Relaxed structures from a DFT study of SiBrI2 adsorbed on Si-terminated tetragonal WSi2(112)

They can include metastable forms and reference structures, such as a clean host or a free molecule. Learned potentials proposed many of the starting structures, and made any amorphous part.

A slab (BrI2Si61W24), relaxed in rev-vdW-DF2 with the first 48 atoms held:
88
Lattice="12.8777 0 0 -3.2607 9.6582 0 0 0 25" pbc="T T F"
Si 3.079 3.092 6
Si 9.518 3.092 6
Si -0.154 6.311 6
Si 6.285 6.311 6
Si 3.051 9.531 6
Si 9.49 9.531 6
Si 5.51 2.3 6.67
Si 11.949 2.3 6.67
Si 2.276 5.519 6.67
Si 8.715 5.519 6.67
Si -0.957 8.739 6.67
Si 5.482 8.739 6.67
W 1.479 1.485 7.322
W 7.918 1.485 7.322
W 4.685 4.705 7.322
W 11.124 4.705 7.322
W 1.451 7.924 7.322
W 7.89 7.924 7.322
Si 3.887 0.671 7.973
Si 10.326 0.671 7.973
Si 0.654 3.89 7.973
Si 7.093 3.89 7.973
Si 3.86 7.109 7.973
Si 10.299 7.109 7.973
Si 3.085 3.098 8.643
Si 9.524 3.098 8.643
Si -0.148 6.317 8.643
Si 6.29 6.317 8.643
Si 3.057 9.537 8.643
Si 9.496 9.537 8.643
W 5.493 2.283 9.294
W 11.932 2.283 9.294
W 2.26 5.503 9.294
W 8.699 5.503 9.294
W -0.973 8.722 9.294
W 5.465 8.722 9.294
Si 1.462 1.468 9.946
Si 7.901 1.468 9.946
Si 4.668 4.688 9.946
Si 11.107 4.688 9.946
Si 1.435 7.907 9.946
Si 7.874 7.907 9.946
Si 3.893 0.676 10.616
Si 10.332 0.676 10.616
Si 0.66 3.896 10.616
Si 7.099 3.896 10.616
Si 3.866 7.115 10.616
Si 10.304 7.115 10.616
W 3.087 3.068 11.288
W 9.516 3.081 11.27
W -0.156 6.316 11.267
W 6.278 6.309 11.277
W 3.034 9.531 11.309
W 9.486 9.526 11.279
Si 5.495 2.317 11.871
Si 11.943 2.292 11.877
Si 2.284 5.504 11.887
Si 8.713 5.522 11.87
Si 5.476 8.725 11.891
Si -0.985 8.752 11.853
Si 7.954 1.462 12.674
Si 11.094 4.65 12.738
Si 1.445 7.878 12.73
Si 7.879 7.885 12.747
Si 1.451 1.449 12.782
Si 4.694 4.676 12.768
W 10.353 0.701 13.184
W 0.685 3.914 13.163
W 7.151 3.929 13.16
W 3.89 7.134 13.191
W 10.319 7.129 13.173
W 3.905 0.716 13.307
Si 9.535 3.04 13.897
Si 3.079 3.113 13.865
Si -0.157 6.184 13.851
Si 6.297 6.237 13.901
Si 3.055 9.43 13.909
Si 9.494 9.472 13.909
Si -0.675 8.434 14.341
Si 6.027 2.102 14.377
Si -0.707 2.197 14.386
Si 2.462 5.447 14.423
Si 8.945 5.41 14.365
Si 5.781 8.581 14.399
Si 3.603 0.941 15.771
Br 1.939 2.041 16.883
I -0.061 8.231 17.026
I 5.701 1.935 17.122

A slab (BrI2Si61W24), relaxed in rev-vdW-DF2 with the first 48 atoms held:
88
Lattice="12.8777 0 0 -3.2607 9.6582 0 0 0 25" pbc="T T F"
Si 3.079 3.092 6
Si 9.518 3.092 6
Si -0.154 6.311 6
Si 6.285 6.311 6
Si 3.051 9.531 6
Si 9.49 9.531 6
Si 5.51 2.3 6.67
Si 11.949 2.3 6.67
Si 2.276 5.519 6.67
Si 8.715 5.519 6.67
Si -0.957 8.739 6.67
Si 5.482 8.739 6.67
W 1.479 1.485 7.322
W 7.918 1.485 7.322
W 4.685 4.705 7.322
W 11.124 4.705 7.322
W 1.451 7.924 7.322
W 7.89 7.924 7.322
Si 3.887 0.671 7.973
Si 10.326 0.671 7.973
Si 0.654 3.89 7.973
Si 7.093 3.89 7.973
Si 3.86 7.109 7.973
Si 10.299 7.109 7.973
Si 3.085 3.098 8.643
Si 9.524 3.098 8.643
Si -0.148 6.317 8.643
Si 6.29 6.317 8.643
Si 3.057 9.537 8.643
Si 9.496 9.537 8.643
W 5.493 2.283 9.294
W 11.932 2.283 9.294
W 2.26 5.503 9.294
W 8.699 5.503 9.294
W -0.973 8.722 9.294
W 5.465 8.722 9.294
Si 1.462 1.468 9.946
Si 7.901 1.468 9.946
Si 4.668 4.688 9.946
Si 11.107 4.688 9.946
Si 1.435 7.907 9.946
Si 7.874 7.907 9.946
Si 3.893 0.676 10.616
Si 10.332 0.676 10.616
Si 0.66 3.896 10.616
Si 7.099 3.896 10.616
Si 3.866 7.115 10.616
Si 10.304 7.115 10.616
W 3.086 3.086 11.264
W 9.515 3.09 11.274
W -0.16 6.314 11.269
W 6.284 6.309 11.272
W 3.048 9.528 11.272
W 9.491 9.53 11.277
Si 5.501 2.299 11.88
Si 11.945 2.3 11.866
Si 2.278 5.519 11.874
Si 8.71 5.517 11.876
Si -0.964 8.737 11.878
Si 5.471 8.737 11.876
Si 1.465 1.466 12.769
Si 7.901 1.453 12.764
Si 4.669 4.671 12.764
Si 11.115 4.67 12.77
Si 1.435 7.889 12.756
Si 7.878 7.891 12.757
W 3.911 0.699 13.178
W 10.349 0.698 13.169
W 0.685 3.917 13.15
W 7.124 3.921 13.182
W 3.887 7.139 13.185
W 10.329 7.143 13.185
Si 3.074 3.044 13.894
Si 9.536 3.033 13.893
Si -0.15 6.248 13.896
Si 6.289 6.262 13.89
Si 3.056 9.486 13.889
Si 9.478 9.494 13.892
Si -0.72 2.197 14.433
Si 5.703 2.212 14.382
Si 2.428 5.439 14.363
Si 8.937 5.415 14.371
Si -0.757 8.644 14.377
Si 5.708 8.645 14.368
Si -0.671 2.317 16.775
I 1.709 2.13 17.466
I 11.315 4.536 17.46
Br 11.046 0.704 17.818

A slab (BrI2Si61W24), relaxed in rev-vdW-DF2 with the first 48 atoms held:
88
Lattice="12.8777 0 0 -3.2607 9.6582 0 0 0 25" pbc="T T F"
Si 3.079 3.092 6
Si 9.518 3.092 6
Si -0.154 6.311 6
Si 6.285 6.311 6
Si 3.051 9.531 6
Si 9.49 9.531 6
Si 5.51 2.3 6.67
Si 11.949 2.3 6.67
Si 2.276 5.519 6.67
Si 8.715 5.519 6.67
Si -0.957 8.739 6.67
Si 5.482 8.739 6.67
W 1.479 1.485 7.322
W 7.918 1.485 7.322
W 4.685 4.705 7.322
W 11.124 4.705 7.322
W 1.451 7.924 7.322
W 7.89 7.924 7.322
Si 3.887 0.671 7.973
Si 10.326 0.671 7.973
Si 0.654 3.89 7.973
Si 7.093 3.89 7.973
Si 3.86 7.109 7.973
Si 10.299 7.109 7.973
Si 3.085 3.098 8.643
Si 9.524 3.098 8.643
Si -0.148 6.317 8.643
Si 6.29 6.317 8.643
Si 3.057 9.537 8.643
Si 9.496 9.537 8.643
W 5.493 2.283 9.294
W 11.932 2.283 9.294
W 2.26 5.503 9.294
W 8.699 5.503 9.294
W -0.973 8.722 9.294
W 5.465 8.722 9.294
Si 1.462 1.468 9.946
Si 7.901 1.468 9.946
Si 4.668 4.688 9.946
Si 11.107 4.688 9.946
Si 1.435 7.907 9.946
Si 7.874 7.907 9.946
Si 3.893 0.676 10.616
Si 10.332 0.676 10.616
Si 0.66 3.896 10.616
Si 7.099 3.896 10.616
Si 3.866 7.115 10.616
Si 10.304 7.115 10.616
W 3.078 3.089 11.272
W 9.512 3.095 11.269
W -0.158 6.309 11.272
W 6.285 6.31 11.277
W 3.049 9.529 11.274
W 9.497 9.525 11.264
Si 5.504 2.298 11.876
Si 11.95 2.3 11.874
Si 2.266 5.518 11.876
Si 8.708 5.517 11.878
Si -0.965 8.738 11.88
Si 5.479 8.739 11.865
Si 1.463 1.452 12.765
Si 7.91 1.451 12.771
Si 4.672 4.672 12.758
Si 11.107 4.67 12.757
Si 1.435 7.892 12.764
Si 7.876 7.905 12.769
W 3.919 0.701 13.182
W 10.357 0.698 13.15
W 0.682 3.92 13.185
W 7.123 3.924 13.185
W 3.883 7.137 13.168
W 10.323 7.137 13.178
Si 3.083 3.044 13.889
Si 9.522 3.029 13.896
Si -0.15 6.267 13.889
Si 6.272 6.275 13.892
Si 3.07 9.472 13.893
Si 9.485 9.484 13.894
Si 5.729 2.197 14.372
Si 12.098 2.221 14.364
Si 2.5 5.427 14.368
Si 8.913 5.426 14.377
Si 5.689 8.638 14.433
Si -0.764 8.651 14.382
Si 5.736 8.76 16.776
I 8.12 1.327 17.456
I 8.114 8.557 17.468
Br 4.561 7.158 17.821

A slab (BrI2Si61W24), relaxed in rev-vdW-DF2 with the first 48 atoms held:
88
Lattice="12.8777 0 0 -3.2607 9.6582 0 0 0 25" pbc="T T F"
Si 3.079 3.092 6
Si 9.518 3.092 6
Si -0.154 6.311 6
Si 6.285 6.311 6
Si 3.051 9.531 6
Si 9.49 9.531 6
Si 5.51 2.3 6.67
Si 11.949 2.3 6.67
Si 2.276 5.519 6.67
Si 8.715 5.519 6.67
Si -0.957 8.739 6.67
Si 5.482 8.739 6.67
W 1.479 1.485 7.322
W 7.918 1.485 7.322
W 4.685 4.705 7.322
W 11.124 4.705 7.322
W 1.451 7.924 7.322
W 7.89 7.924 7.322
Si 3.887 0.671 7.973
Si 10.326 0.671 7.973
Si 0.654 3.89 7.973
Si 7.093 3.89 7.973
Si 3.86 7.109 7.973
Si 10.299 7.109 7.973
Si 3.085 3.098 8.643
Si 9.524 3.098 8.643
Si -0.148 6.317 8.643
Si 6.29 6.317 8.643
Si 3.057 9.537 8.643
Si 9.496 9.537 8.643
W 5.493 2.283 9.294
W 11.932 2.283 9.294
W 2.26 5.503 9.294
W 8.699 5.503 9.294
W -0.973 8.722 9.294
W 5.465 8.722 9.294
Si 1.462 1.468 9.946
Si 7.901 1.468 9.946
Si 4.668 4.688 9.946
Si 11.107 4.688 9.946
Si 1.435 7.907 9.946
Si 7.874 7.907 9.946
Si 3.893 0.676 10.616
Si 10.332 0.676 10.616
Si 0.66 3.896 10.616
Si 7.099 3.896 10.616
Si 3.866 7.115 10.616
Si 10.304 7.115 10.616
W 3.08 3.09 11.276
W 9.513 3.09 11.273
W -0.157 6.309 11.272
W 6.291 6.306 11.265
W 3.046 9.533 11.27
W 9.49 9.528 11.273
Si 5.503 2.297 11.879
Si 11.938 2.299 11.875
Si 2.273 5.52 11.866
Si 8.706 5.519 11.88
Si -0.962 8.736 11.877
Si 5.484 8.739 11.873
Si 1.468 1.451 12.753
Si 7.901 1.45 12.757
Si 4.669 4.684 12.764
Si 11.109 4.672 12.761
Si 1.443 7.887 12.77
Si 7.876 7.89 12.764
W 3.919 0.703 13.185
W 10.354 0.701 13.185
W 0.68 3.92 13.167
W 7.116 3.919 13.18
W 3.89 7.136 13.153
W 10.331 7.141 13.182
Si 3.063 3.044 13.893
Si 9.522 3.043 13.89
Si -0.135 6.248 13.894
Si 6.281 6.263 13.891
Si 3.057 9.466 13.895
Si 9.496 9.479 13.893
Si -0.688 2.197 14.363
Si 5.714 2.201 14.377
Si 2.509 5.394 14.433
Si 8.923 5.421 14.379
Si -0.719 8.621 14.372
Si 5.643 8.653 14.361
Si 2.569 5.382 16.779
Br 4.709 5.645 17.436
I 1.245 7.316 17.612
I 1.751 3.258 17.764
